Relaxed crystal structures

Rh2TlIn (Fm-3m), relaxed in r2SCAN:
{"group": "Fm-3m", "cell": {"a": 6.484}, "sites": [["In", "4a", 0, 0, 0], ["Tl", "4b", 0.5, 0.5, 0.5], ["Rh", "8c", 0.25, 0.25, 0.25]]}

ScMgRh4Tl2 (P4/mmm), relaxed in r2SCAN:
{"group": "P4/mmm", "cell": {"a": 4.527, "c": 6.423}, "sites": [["Mg", "1a", 0, 0, 0], ["Sc", "1d", 0.5, 0.5, 0.5], ["Tl", "1b", 0, 0, 0.5], ["Tl", "1c", 0.5, 0.5, 0], ["Rh", "4i", 0, 0.5, 0.2479]]}

Mg2Rh4TlPb (P4/mmm), relaxed in r2SCAN:
{"group": "P4/mmm", "cell": {"a": 4.509, "c": 6.378}, "sites": [["Tl", "1a", 0, 0, 0], ["Pb", "1d", 0.5, 0.5, 0.5], ["Mg", "1b", 0, 0, 0.5], ["Mg", "1c", 0.5, 0.5, 0], ["Rh", "4i", 0, 0.5, 0.2521]]}

Mg2Rh4TlSn (P4/mmm), relaxed in r2SCAN:
{"group": "P4/mmm", "cell": {"a": 4.464, "c": 6.346}, "sites": [["Tl", "1a", 0, 0, 0], ["Sn", "1d", 0.5, 0.5, 0.5], ["Mg", "1b", 0, 0, 0.5], ["Mg", "1c", 0.5, 0.5, 0], ["Rh", "4i", 0, 0.5, 0.2583]]}

Mg2Rh4TlGe (P4/mmm), relaxed in r2SCAN:
{"group": "P4/mmm", "cell": {"a": 4.352, "c": 6.332}, "sites": [["Tl", "1a", 0, 0, 0], ["Ge", "1d", 0.5, 0.5, 0.5], ["Mg", "1b", 0, 0, 0.5], ["Mg", "1c", 0.5, 0.5, 0], ["Rh", "4i", 0, 0.5, 0.2703]]}

Rh4Zn2TlSn (P4/mmm), relaxed in r2SCAN:
{"group": "P4/mmm", "cell": {"a": 4.406, "c": 6.261}, "sites": [["Tl", "1a", 0, 0, 0], ["Sn", "1d", 0.5, 0.5, 0.5], ["Zn", "1b", 0, 0, 0.5], ["Zn", "1c", 0.5, 0.5, 0], ["Rh", "4i", 0, 0.5, 0.258]]}

Mg2Rh4TlSn (R-3m), relaxed in r2SCAN:
{"group": "R-3m", "cell": {"a": 4.467, "c": 21.944}, "sites": [["Tl", "3a", 0, 0, 0], ["Sn", "3b", 0, 0, 0.5], ["Mg", "6c", 0, 0, 0.2511], ["Rh", "6c", 0, 0, 0.1277], ["Rh", "6c", 0, 0, 0.3781]]}

Mg2Rh4TlSn (I41/amd), relaxed in r2SCAN:
{"group": "I4_1/amd", "origin": 1, "cell": {"a": 6.333, "c": 12.61}, "sites": [["Tl", "4a", 0, 0, 0], ["Sn", "4b", 0, 0, 0.5], ["Mg", "8e", 0, 0, 0.2473], ["Rh", "16f", 0.2596, 0.25, 0.125]]}
